Relaxed point defects in Tm3AlO6 (Cmc21)

Each is one defect in a periodic cell, named by the atoms that it adds and removes. Nearby atoms may have rearranged, and its site needn't be the most stable one. Unless it was free, the lattice is the bulk crystal's, which may come from another functional.

One interstitial Ru atom (Al8O48RuTm24, charge +2), loosely relaxed in r2SCAN:
81
Lattice="-8.6481 0 5.2716 -8.6481 0 -5.2716 0 -10.8302 0" pbc="T T T"
O -8.644 -10.373 -4.654
O -7.336 -7.983 -4.45
O -8.624 -2.365 -4.453
O -7.166 -5.355 -4.331
O -10.037 -5.23 -4.33
Ru -6.173 -6.84 -3.171
Tm -8.857 -6.595 -3.102
Tm -7.017 -9.786 -2.883
Tm -10.311 -9.733 -2.878
Tm -11.325 -4.235 -2.907
Tm -5.987 -4.124 -2.943
Al -8.666 -2.125 -2.709
O -4.487 -5.997 -2.105
O -13.01 -5.898 -2.101
O -8.636 -0.486 -2.028
O -5.521 -8.361 -1.898
O -12.984 -3.09 -1.867
O -4.302 -3.12 -1.864
O -8.672 -8.537 -1.81
O -11.604 -8.252 -1.818
O -7.253 -5.737 -1.777
O -7.335 -2.885 -1.812
O -10.01 -2.844 -1.819
O -10.086 -5.568 -1.679
O -14.354 -0.184 -1.698
O -11.591 -0.191 -1.684
O -5.711 -0.226 -1.689
O -2.913 -0.222 -1.692
Tm -4.29 -9.79 -0.474
Tm -12.981 -9.745 -0.516
Tm -14.593 -6.511 -0.528
Tm -8.667 -4.297 -0.51
Tm -11.319 -6.527 -0.258
Tm -15.634 -1.145 -0.278
Tm -10.301 -1.125 -0.255
Tm -5.971 -6.575 -0.194
Tm -2.645 -6.556 -0.215
Tm -6.983 -1.158 -0.246
Tm -1.651 -1.172 -0.246
Al -8.691 -8.729 -0.062
Al -12.934 -3.284 -0.122
Al -4.306 -3.324 -0.114
O -4.312 -4.98 0.535
O -12.867 -4.931 0.516
O -8.665 -10.372 0.622
O -10.041 -7.989 0.844
O -7.332 -7.986 0.801
O -1.372 -8.007 0.831
O -4.316 -7.781 0.783
O -14.291 -2.572 0.779
O -5.65 -2.582 0.772
O -2.975 -2.591 0.792
O -11.622 -2.527 0.8
O -8.65 -2.353 0.813
O -14.367 -10.658 0.938
O -5.705 -10.67 0.938
O -13.106 -7.724 0.863
O -10.014 -5.237 0.931
O -7.254 -5.236 0.875
O -2.922 -10.686 0.951
O -11.579 -10.61 0.952
Tm -8.675 -6.537 2.115
Tm -12.95 -1.083 2.117
Tm -4.324 -1.125 2.135
Tm -11.261 -4.213 2.327
Tm -6.022 -4.213 2.312
Tm -10.222 -9.782 2.399
Tm -6.965 -9.692 2.366
Al -4.282 -7.558 2.52
Al -12.684 -7.662 2.579
Al -8.63 -2.112 2.557
O -8.64 -0.473 3.243
O -5.633 -8.282 3.405
O -7.288 -2.836 3.444
O -8.596 -8.503 3.461
O -11.449 -8.314 3.544
O -7.323 -5.535 3.512
O -9.956 -2.869 3.454
O -10.104 -5.604 3.565
Tm -8.669 -4.312 4.754
Al -8.674 -8.736 5.198

One interstitial Ru atom (Al8O48RuTm24, charge +4), loosely relaxed in r2SCAN:
81
Lattice="-8.6481 0 5.2716 -8.6481 0 -5.2716 0 -10.8302 0" pbc="T T T"
O -8.635 -10.347 -4.69
O -7.342 -7.981 -4.475
O -8.695 -2.282 -4.5
O -10.044 -5.203 -4.319
O -7.277 -5.233 -4.334
Tm -8.666 -6.512 -3.147
Tm -7.199 -9.682 -2.977
Tm -10.348 -9.667 -2.913
Tm -6.039 -4.294 -2.878
Tm -11.311 -4.242 -2.881
Al -8.654 -2.091 -2.746
O -8.609 -0.449 -2.051
O -5.604 -8.295 -2.01
O -12.985 -5.868 -1.958
O -8.674 -8.484 -1.854
O -4.335 -5.754 -1.894
O -7.281 -2.803 -1.873
O -5.577 -10.819 -1.82
O -3.097 -10.819 -1.821
O -11.652 -8.265 -1.847
O -12.985 -3.105 -1.822
O -4.335 -3.091 -1.81
O -9.978 -2.817 -1.82
O -10.044 -5.582 -1.694
O -7.266 -5.617 -1.686
O -14.39 -0.196 -1.71
O -11.579 -0.195 -1.71
Tm -12.984 -9.739 -0.696
Tm -8.661 -4.296 -0.504
Tm -4.337 -9.622 -0.257
Tm -14.699 -6.561 -0.301
Tm -11.271 -6.56 -0.3
Tm -15.641 -1.198 -0.304
Tm -10.327 -1.196 -0.305
Tm -6.999 -1.16 -0.293
Tm -1.67 -1.16 -0.291
Tm -6.016 -6.469 -0.18
Tm -2.657 -6.468 -0.18
Al -8.638 -8.702 -0.111
Al -12.983 -3.437 -0.1
Al -4.336 -3.322 -0.059
O -8.691 -10.349 0.58
O -12.985 -5.075 0.677
O -4.333 -4.936 0.687
O -9.978 -7.98 0.797
O -7.274 -7.992 0.768
O -1.398 -7.989 0.77
O -4.337 -7.694 0.825
O -14.32 -2.628 0.769
O -11.648 -2.628 0.771
O -5.684 -2.557 0.794
O -2.987 -2.557 0.794
O -8.624 -2.281 0.772
O -5.738 -10.677 0.919
O -2.936 -10.677 0.917
O -12.981 -7.969 0.919
O -10.041 -5.234 0.937
O -14.268 -10.605 0.986
O -11.702 -10.606 0.988
O -7.278 -5.205 0.952
Tm -8.654 -6.513 2.128
Tm -12.985 -1.425 2.079
Tm -4.336 -1.173 2.118
Tm -10.122 -9.682 2.295
Ru -12.986 -9.644 2.285
Tm -6.973 -9.666 2.36
Tm -11.28 -4.294 2.392
Tm -6.008 -4.245 2.387
Al -12.982 -7.233 2.545
Al -8.664 -2.091 2.526
Al -4.337 -7.466 2.571
O -8.71 -0.448 3.22
O -11.717 -8.298 3.264
O -8.648 -8.484 3.418
O -5.669 -8.266 3.425
O -10.037 -2.804 3.4
O -7.34 -2.818 3.451
O -10.055 -5.616 3.586
O -7.276 -5.581 3.578
Tm -8.658 -4.298 4.769
Al -8.684 -8.7 5.161

One interstitial Ru atom (Al8O48RuTm24), loosely relaxed in r2SCAN:
81
Lattice="-8.6481 0 5.2716 -8.6481 0 -5.2716 0 -10.8302 0" pbc="T T T"
O -8.676 -10.38 -4.685
O -8.836 -2.388 -4.541
O -7.29 -5.385 -4.314
O -10.04 -5.237 -4.318
Tm -8.678 -6.572 -3.114
Ru -6.244 -1.565 -3.07
Tm -10.321 -9.697 -2.865
Tm -6.97 -9.712 -2.941
Tm -5.99 -4.388 -2.911
Tm -11.323 -4.269 -2.905
Al -8.657 -2.048 -2.796
O -12.939 -5.897 -2.008
O -4.341 -5.872 -2.038
O -8.844 -0.451 -1.97
O -13.034 -3.104 -1.866
O -9.983 -2.863 -1.888
O -8.593 -8.527 -1.843
O -14.257 -8.287 -1.82
O -11.586 -8.266 -1.805
O -5.637 -8.266 -1.819
O -4.321 -3.156 -1.806
O -7.336 -2.918 -1.822
O -10.043 -5.602 -1.7
O -7.272 -5.644 -1.682
O -14.392 -0.173 -1.679
O -11.655 -0.18 -1.694
O -2.841 -10.769 -1.609
O -5.707 -0.137 -1.64
Tm -12.959 -9.77 -0.47
Tm -4.33 -9.643 -0.458
Tm -8.666 -4.301 -0.538
Tm -10.321 -1.17 -0.361
Tm -14.621 -6.621 -0.287
Tm -11.303 -6.562 -0.266
Tm -2.635 -6.519 -0.274
Tm -15.738 -1.149 -0.328
Tm -5.968 -6.528 -0.238
Tm -7.015 -1.105 -0.231
Tm -1.706 -1.105 -0.22
Al -8.572 -8.695 -0.09
Al -13.106 -3.359 -0.129
Al -4.367 -3.311 -0.066
O -14.693 -2.903 0.526
O -8.528 -10.315 0.615
O -12.981 -4.982 0.614
O -4.357 -4.945 0.624
O -11.775 -2.565 0.706
O -15.894 -8.091 0.781
O -1.321 -7.972 0.803
O -9.918 -7.936 0.786
O -7.256 -7.932 0.824
O -12.952 -7.773 0.819
O -4.279 -7.715 0.818
O -5.719 -2.553 0.798
O -3.047 -2.537 0.811
O -8.713 -2.297 0.753
O -11.391 -10.615 0.929
O -10.045 -5.213 0.925
O -7.279 -5.202 0.926
O -5.692 -10.627 0.955
O -2.959 -10.629 0.982
O -14.148 -0.035 0.989
Tm -8.636 -6.468 2.124
Tm -4.356 -1.102 2.13
Tm -11.348 -4.287 2.339
Tm -12.442 -1.148 2.253
Tm -6.963 -9.668 2.373
Tm -10.222 -9.563 2.371
Tm -6.05 -4.226 2.366
Al -8.78 -2.023 2.489
Al -12.962 -7.516 2.559
Al -4.277 -7.528 2.571
O -10.309 -2.535 3.207
O -8.629 -0.398 3.207
O -11.567 -8.149 3.427
O -7.515 -2.871 3.365
O -8.6 -8.432 3.457
O -7.219 -5.595 3.579
O -10.008 -5.46 3.582
Tm -8.564 -4.318 4.845
Al -8.645 -8.733 5.189

One interstitial Ru atom (Al8O48RuTm24, charge -2), loosely relaxed in r2SCAN:
81
Lattice="-8.6481 0 5.2716 -8.6481 0 -5.2716 0 -10.8302 0" pbc="T T T"
O -9.092 -10.536 -4.779
O -8.646 -2.372 -4.458
O -10.035 -5.286 -4.355
O -7.192 -5.022 -4.32
Tm -8.561 -6.598 -3.252
Tm -10.298 -9.777 -2.969
Tm -11.291 -4.342 -2.893
Tm -5.946 -4.291 -2.844
Al -8.635 -2.183 -2.717
Tm -7.009 -9.745 -2.499
O -12.884 -5.875 -2.05
O -4.364 -5.926 -2.039
O -8.659 -0.55 -2.035
O -3.053 -8.317 -1.852
O -8.707 -8.527 -1.778
O -11.62 -8.318 -1.828
O -12.96 -3.119 -1.812
O -4.254 -3.117 -1.805
O -9.971 -2.922 -1.821
O -7.294 -2.891 -1.796
O -9.993 -5.662 -1.729
O -7.23 -5.661 -1.713
O -11.551 -0.258 -1.709
O -2.922 -0.201 -1.694
O -5.652 -8.313 -1.599
O -5.601 -0.334 -1.571
O -14.314 -0.195 -1.626
Tm -12.881 -9.732 -0.524
Tm -8.629 -4.373 -0.543
Tm -4.305 -9.761 -0.444
Tm -11.271 -6.586 -0.272
Tm -2.626 -6.641 -0.293
Tm -14.586 -6.364 -0.336
Tm -10.283 -1.179 -0.269
Tm -1.737 -1.229 -0.261
Tm -5.97 -6.576 -0.215
Tm -6.997 -1.166 -0.192
Tm -15.704 -0.994 -0.183
Al -12.978 -3.266 -0.061
Al -4.304 -3.34 -0.067
Al -8.683 -8.737 -0.037
O -16.481 -7.251 0.052
O -8.699 -10.407 0.548
Ru -15.169 -8.743 0.622
O -4.347 -4.978 0.595
O -12.932 -4.902 0.626
O -1.456 -8.111 0.822
O -10.026 -7.999 0.81
O -7.343 -7.99 0.841
O -12.893 -7.716 0.8
O -4.29 -7.74 0.81
O -11.598 -2.579 0.813
O -5.646 -2.571 0.797
O -14.289 -2.495 0.831
O -8.63 -2.378 0.825
O -11.577 -10.703 0.913
O -10.009 -5.266 0.924
O -7.248 -5.234 0.918
O -2.983 -2.647 0.862
O -3.063 -10.754 0.981
O -5.795 -10.647 1.014
O -14.322 -10.641 1.067
Tm -12.955 -1.132 2.141
Tm -8.633 -6.55 2.167
Tm -4.378 -1.145 2.18
Tm -11.292 -4.303 2.345
Tm -5.99 -4.21 2.338
Tm -10.348 -9.715 2.365
Tm -6.999 -9.651 2.505
Al -4.262 -7.522 2.542
Al -13.085 -7.582 2.561
Al -8.617 -2.113 2.569
O -8.625 -0.468 3.188
O -8.807 -8.558 3.319
O -5.648 -8.191 3.353
O -9.957 -2.887 3.422
O -7.251 -5.453 3.488
O -7.253 -2.779 3.458
O -10.052 -5.615 3.552
Tm -8.635 -4.316 4.774
Al -8.727 -8.835 5.128

One interstitial Ru atom (Al8O48RuTm24, charge -4), loosely relaxed in r2SCAN:
81
Lattice="-8.6481 0 5.2716 -8.6481 0 -5.2716 0 -10.8302 0" pbc="T T T"
O -9.065 -10.572 -4.759
O -8.644 -2.371 -4.456
O -10.046 -5.321 -4.406
O -7.225 -4.979 -4.316
Tm -8.454 -6.619 -3.268
Tm -10.246 -9.768 -2.978
Tm -11.254 -4.358 -2.929
Al -4.737 -7.608 -2.839
Tm -5.916 -4.361 -2.848
Al -8.602 -2.174 -2.716
Tm -6.975 -9.706 -2.378
O -3.206 -8.333 -1.951
O -4.354 -5.952 -1.986
O -12.797 -5.854 -2.032
O -8.631 -0.549 -2.014
O -11.553 -8.317 -1.87
O -9.919 -5.634 -1.772
O -12.93 -3.112 -1.807
O -4.252 -3.128 -1.8
O -9.956 -2.904 -1.832
O -7.267 -2.889 -1.795
O -8.704 -8.509 -1.727
O -7.208 -5.637 -1.658
O -11.523 -0.23 -1.711
O -2.907 -0.196 -1.697
O -14.256 -0.25 -1.623
O -5.565 -0.355 -1.529
O -5.719 -8.35 -1.325
Tm -8.602 -4.348 -0.553
Tm -12.925 -9.681 -0.528
Tm -4.283 -9.745 -0.429
Tm -2.587 -6.721 -0.395
Tm -11.196 -6.591 -0.312
Tm -14.529 -6.396 -0.287
Tm -1.72 -1.22 -0.271
Tm -10.272 -1.145 -0.272
Tm -5.93 -6.546 -0.164
Tm -6.983 -1.135 -0.155
Tm -15.715 -0.885 -0.176
Al -4.307 -3.329 -0.062
Al -12.967 -3.24 -0.054
Al -8.627 -8.714 0.01
O -16.455 -7.258 0.015
O -8.687 -10.393 0.551
O -12.747 -7.697 0.637
O -12.927 -4.868 0.653
O -4.382 -4.935 0.654
Ru -15.17 -8.696 0.784
O -1.421 -8.166 0.752
O -9.972 -7.962 0.826
O -4.203 -7.691 0.812
O -11.576 -2.564 0.815
O -2.964 -2.648 0.844
O -14.27 -2.474 0.838
O -5.633 -2.545 0.812
O -8.623 -2.353 0.825
O -11.594 -10.691 0.896
O -7.327 -7.948 0.928
O -9.99 -5.235 0.907
O -7.246 -5.184 0.946
O -3.028 -10.754 0.984
O -14.336 -10.64 1.124
O -5.783 -10.635 1.059
Tm -12.962 -1.125 2.143
Tm -8.598 -6.519 2.169
Tm -4.342 -1.131 2.183
Tm -10.415 -9.646 2.348
Tm -11.296 -4.316 2.339
Tm -5.971 -4.188 2.364
Al -4.182 -7.488 2.534
Tm -6.982 -9.626 2.62
Al -8.623 -2.099 2.57
O -8.643 -0.458 3.188
O -8.864 -8.527 3.31
O -5.579 -8.149 3.303
O -9.964 -2.883 3.412
O -7.261 -2.768 3.448
O -10.028 -5.6 3.52
O -7.206 -5.442 3.513
Tm -8.622 -4.309 4.77
Al -8.645 -8.889 5.1

One interstitial Ru atom (Al8O48RuTm24, charge -3, atomic moments summing to 0.6 μB), loosely relaxed in r2SCAN:
81
Lattice="-8.6481 0 5.2716 -8.6481 0 -5.2716 0 -10.8302 0" pbc="T T T"
O -9.067 -10.552 -4.779
O -8.65 -2.373 -4.462
O -10.051 -5.313 -4.388
O -7.22 -4.996 -4.32
Tm -8.514 -6.607 -3.261
Tm -10.282 -9.773 -2.977
Tm -11.276 -4.357 -2.916
Al -4.662 -7.617 -2.804
Tm -5.941 -4.334 -2.848
Al -8.623 -2.182 -2.72
Tm -7.003 -9.733 -2.435
O -4.389 -5.958 -2.026
O -12.852 -5.867 -2.046
O -8.652 -0.552 -2.03
O -11.593 -8.322 -1.855
O -3.177 -8.331 -1.925
O -8.718 -8.522 -1.753
O -9.961 -5.651 -1.755
O -12.95 -3.118 -1.815
O -4.26 -3.13 -1.808
O -9.969 -2.916 -1.831
O -7.284 -2.893 -1.798
O -7.23 -5.651 -1.685
O -11.541 -0.244 -1.71
O -2.92 -0.204 -1.699
O -5.591 -0.351 -1.553
O -14.286 -0.229 -1.628
O -5.71 -8.346 -1.429
Tm -8.622 -4.363 -0.551
Tm -12.91 -9.707 -0.531
Tm -4.301 -9.757 -0.439
Tm -2.634 -6.684 -0.358
Tm -11.237 -6.593 -0.295
Tm -14.562 -6.379 -0.309
Tm -10.281 -1.164 -0.272
Tm -1.729 -1.224 -0.272
Tm -5.96 -6.568 -0.188
Tm -6.991 -1.163 -0.174
Tm -15.713 -0.95 -0.187
Al -12.977 -3.256 -0.063
Al -4.308 -3.342 -0.07
Al -8.66 -8.73 -0.014
O -16.469 -7.259 0.037
O -8.695 -10.405 0.543
O -4.362 -4.968 0.609
O -12.937 -4.888 0.635
Ru -15.171 -8.707 0.734
O -12.801 -7.718 0.697
O -1.455 -8.141 0.778
O -9.998 -7.98 0.82
O -4.258 -7.724 0.813
O -2.976 -2.653 0.846
O -11.592 -2.576 0.811
O -5.641 -2.569 0.805
O -14.284 -2.484 0.827
O -8.631 -2.371 0.822
O -11.593 -10.699 0.902
O -7.342 -7.978 0.891
O -10.004 -5.253 0.911
O -7.255 -5.213 0.932
O -3.045 -10.76 0.978
O -5.796 -10.651 1.036
O -14.339 -10.641 1.094
Tm -12.965 -1.133 2.139
Tm -8.621 -6.539 2.166
Tm -4.359 -1.141 2.178
Tm -11.303 -4.318 2.334
Tm -10.404 -9.667 2.356
Tm -5.988 -4.211 2.354
Al -4.233 -7.511 2.538
Tm -6.999 -9.649 2.558
Al -8.626 -2.115 2.567
O -8.633 -0.473 3.187
O -8.842 -8.553 3.322
O -5.623 -8.177 3.331
O -9.968 -2.892 3.414
O -10.053 -5.617 3.53
O -7.237 -5.457 3.501
O -7.262 -2.782 3.45
Tm -8.638 -4.322 4.768
Al -8.697 -8.856 5.122

One interstitial Ru atom (Al8O48RuTm24, charge -1, atomic moments summing to 1 μB), loosely relaxed in r2SCAN:
81
Lattice="-8.6481 0 5.2716 -8.6481 0 -5.2716 0 -10.8302 0" pbc="T T T"
O -8.7 -10.399 -4.684
O -8.894 -2.429 -4.56
O -7.283 -5.428 -4.307
O -10.016 -5.252 -4.323
Tm -8.669 -6.591 -3.102
Ru -6.346 -1.593 -2.976
Tm -10.318 -9.703 -2.852
Tm -6.933 -9.742 -2.907
Tm -11.308 -4.265 -2.933
Tm -6.015 -4.339 -2.94
Al -8.681 -2.022 -2.811
O -12.944 -5.9 -2
O -4.315 -5.852 -2.035
O -8.931 -0.432 -1.952
O -12.986 -3.116 -1.913
O -10.009 -2.854 -1.9
O -8.582 -8.526 -1.832
O -14.252 -8.303 -1.816
O -11.583 -8.261 -1.797
O -5.633 -8.219 -1.807
O -4.34 -3.147 -1.812
O -7.395 -2.945 -1.77
O -10.042 -5.6 -1.704
O -7.27 -5.636 -1.683
O -14.41 -0.208 -1.661
O -11.687 -0.172 -1.687
O -2.81 -10.75 -1.615
O -5.542 -0.04 -1.588
Tm -12.99 -9.783 -0.461
Tm -8.668 -4.29 -0.537
Tm -4.274 -9.611 -0.432
Tm -10.347 -1.174 -0.355
Tm -14.615 -6.638 -0.278
Tm -11.299 -6.556 -0.263
Tm -2.621 -6.506 -0.282
Tm -15.728 -1.212 -0.273
Tm -6.987 -1.087 -0.28
Tm -5.961 -6.513 -0.244
Al -13.076 -3.405 -0.175
Tm -1.702 -1.103 -0.24
Al -8.56 -8.683 -0.081
Al -4.379 -3.302 -0.072
O -14.696 -3.046 0.353
O -8.521 -10.3 0.624
O -12.921 -5.013 0.609
O -4.348 -4.935 0.618
O -11.81 -2.555 0.704
O -8.718 -2.275 0.735
O -15.885 -8.123 0.786
O -1.318 -7.978 0.802
O -9.91 -7.927 0.789
O -7.249 -7.919 0.834
O -12.948 -7.78 0.826
O -4.266 -7.68 0.831
O -5.728 -2.545 0.794
O -3.057 -2.529 0.789
O -11.414 -10.607 0.932
O -10.042 -5.209 0.932
O -7.274 -5.189 0.93
O -5.674 -10.604 0.978
O -2.943 -10.64 0.993
O -14.188 -0.045 0.999
Tm -8.631 -6.461 2.124
Tm -4.359 -1.102 2.127
Tm -11.356 -4.269 2.333
Tm -12.509 -1.111 2.271
Tm -6.965 -9.697 2.389
Tm -10.215 -9.57 2.362
Tm -6.054 -4.216 2.379
Al -8.793 -2.012 2.47
Al -12.954 -7.496 2.563
Al -4.274 -7.528 2.581
O -10.335 -2.505 3.172
O -8.628 -0.398 3.204
O -7.551 -2.894 3.33
O -11.551 -8.131 3.421
O -8.599 -8.435 3.466
O -7.203 -5.62 3.577
O -9.995 -5.438 3.58
Tm -8.525 -4.327 4.85
Al -8.643 -8.755 5.198

One interstitial Ru atom (Al8O48RuTm24, charge +1, atomic moments summing to 0.9 μB), loosely relaxed in r2SCAN:
81
Lattice="-8.6481 0 5.2716 -8.6481 0 -5.2716 0 -10.8302 0" pbc="T T T"
O -8.658 -10.371 -4.693
O -9.969 -7.969 -4.463
O -8.81 -2.378 -4.529
O -7.278 -5.345 -4.319
O -10.041 -5.236 -4.315
Tm -8.673 -6.557 -3.121
Ru -6.313 -1.541 -3.114
Tm -6.963 -9.66 -2.951
Tm -10.313 -9.686 -2.87
Tm -5.962 -4.415 -2.904
Tm -11.348 -4.301 -2.901
Al -8.75 -2.092 -2.781
O -12.934 -5.895 -2.007
O -4.347 -5.882 -2.04
O -8.798 -0.482 -1.993
O -13.042 -3.099 -1.867
O -10.026 -2.888 -1.853
O -7.341 -2.876 -1.882
O -8.589 -8.528 -1.844
O -14.258 -8.276 -1.814
O -11.589 -8.274 -1.803
O -5.628 -8.291 -1.817
O -4.328 -3.163 -1.808
O -10.04 -5.614 -1.699
O -7.264 -5.624 -1.682
O -14.376 -0.154 -1.697
O -11.632 -0.182 -1.692
O -5.739 -0.221 -1.677
O -2.852 -10.779 -1.607
Tm -12.946 -9.766 -0.472
Tm -4.316 -9.642 -0.456
Tm -8.677 -4.317 -0.526
Tm -15.747 -1.116 -0.395
Tm -14.616 -6.607 -0.29
Tm -11.301 -6.577 -0.267
Tm -2.636 -6.526 -0.269
Tm -10.316 -1.165 -0.346
Tm -5.968 -6.527 -0.231
Tm -7.03 -1.089 -0.155
Tm -1.703 -1.1 -0.217
Al -8.576 -8.696 -0.09
Al -13.073 -3.353 -0.134
Al -4.363 -3.311 -0.063
O -8.533 -10.322 0.608
O -12.997 -4.97 0.619
O -4.358 -4.947 0.625
O -14.617 -2.804 0.567
O -11.744 -2.575 0.71
O -15.901 -8.062 0.786
O -9.924 -7.948 0.788
O -7.259 -7.934 0.821
O -12.953 -7.779 0.821
O -4.28 -7.723 0.819
O -5.716 -2.55 0.804
O -3.037 -2.54 0.811
O -8.699 -2.311 0.756
O -11.403 -10.636 0.944
O -5.693 -10.618 0.936
O -10.045 -5.223 0.924
O -7.282 -5.206 0.927
O -2.95 -10.626 0.982
O -14.181 -0.029 0.986
Tm -8.637 -6.475 2.127
Tm -4.34 -1.101 2.13
Tm -11.345 -4.304 2.339
Tm -12.41 -1.186 2.274
Tm -10.226 -9.564 2.372
Tm -6.953 -9.633 2.37
Tm -6.056 -4.226 2.366
Al -8.789 -2.032 2.492
Al -12.956 -7.526 2.56
Al -4.275 -7.528 2.572
O -10.329 -2.525 3.197
O -8.627 -0.403 3.201
O -11.567 -8.159 3.437
O -7.521 -2.869 3.383
O -8.599 -8.435 3.454
O -7.227 -5.591 3.581
O -10.014 -5.467 3.582
Tm -8.583 -4.327 4.84
Al -8.645 -8.721 5.188

One interstitial Ru atom (Al8O48RuTm24, charge +3, atomic moments summing to 1 μB), loosely relaxed in r2SCAN:
81
Lattice="-8.6481 0 5.2716 -8.6481 0 -5.2716 0 -10.8302 0" pbc="T T T"
O -8.579 -10.368 -4.675
O -8.703 -2.298 -4.487
O -10.039 -5.235 -4.314
O -7.271 -5.246 -4.328
Tm -8.642 -6.537 -3.138
Tm -10.315 -9.706 -2.917
Tm -7.114 -9.723 -2.929
Tm -11.317 -4.279 -2.876
Tm -6.042 -4.285 -2.873
Al -8.682 -2.111 -2.732
O -5.544 -8.298 -1.977
O -12.954 -5.897 -1.968
O -8.666 -0.468 -2.045
O -11.619 -8.289 -1.85
O -4.326 -5.734 -1.889
O -7.323 -2.842 -1.853
O -8.633 -8.511 -1.848
O -12.987 -3.123 -1.808
O -4.343 -3.094 -1.795
O -10.004 -2.849 -1.81
O -3.08 -0.022 -1.807
O -10.026 -5.606 -1.692
O -7.247 -5.636 -1.678
O -14.383 -0.216 -1.698
O -11.579 -0.221 -1.724
O -5.71 -0.13 -1.727
Tm -12.968 -9.76 -0.7
Tm -8.657 -4.313 -0.5
Tm -4.374 -9.687 -0.325
Tm -14.674 -6.565 -0.294
Tm -11.26 -6.577 -0.296
Tm -15.641 -1.189 -0.277
Tm -10.33 -1.204 -0.288
Tm -6.993 -1.168 -0.277
Tm -1.688 -1.165 -0.302
Tm -5.99 -6.488 -0.177
Tm -2.626 -6.52 -0.193
Al -8.607 -8.721 -0.104
Al -12.992 -3.409 -0.076
Al -4.34 -3.34 -0.05
O -8.637 -10.361 0.605
O -12.988 -5.053 0.674
O -4.339 -4.957 0.693
O -15.942 -7.995 0.813
O -9.949 -7.996 0.792
O -7.25 -8.003 0.778
O -1.346 -8.01 0.778
O -4.308 -7.731 0.811
O -14.335 -2.621 0.795
O -11.662 -2.613 0.799
O -5.687 -2.583 0.812
O -2.989 -2.577 0.8
O -8.657 -2.317 0.795
O -2.928 -10.68 0.912
O -11.62 -10.614 0.944
O -12.989 -7.865 0.878
O -10.048 -5.247 0.944
O -5.715 -10.698 0.955
O -14.221 -10.622 0.98
O -7.274 -5.225 0.957
Tm -8.652 -6.521 2.134
Tm -13.009 -1.371 2.136
Tm -4.324 -1.183 2.118
Ru -12.869 -9.543 2.175
Tm -10.107 -9.701 2.318
Tm -6.953 -9.684 2.365
Tm -11.284 -4.281 2.393
Tm -6.008 -4.253 2.395
Al -12.966 -7.211 2.549
Al -8.665 -2.108 2.543
Al -4.305 -7.5 2.559
O -11.638 -8.23 3.239
O -8.701 -0.467 3.239
O -8.612 -8.496 3.436
O -5.642 -8.281 3.421
O -10.033 -2.821 3.421
O -7.337 -2.831 3.465
O -10.043 -5.611 3.588
O -7.268 -5.592 3.582
Tm -8.655 -4.306 4.781
Al -8.628 -8.723 5.181
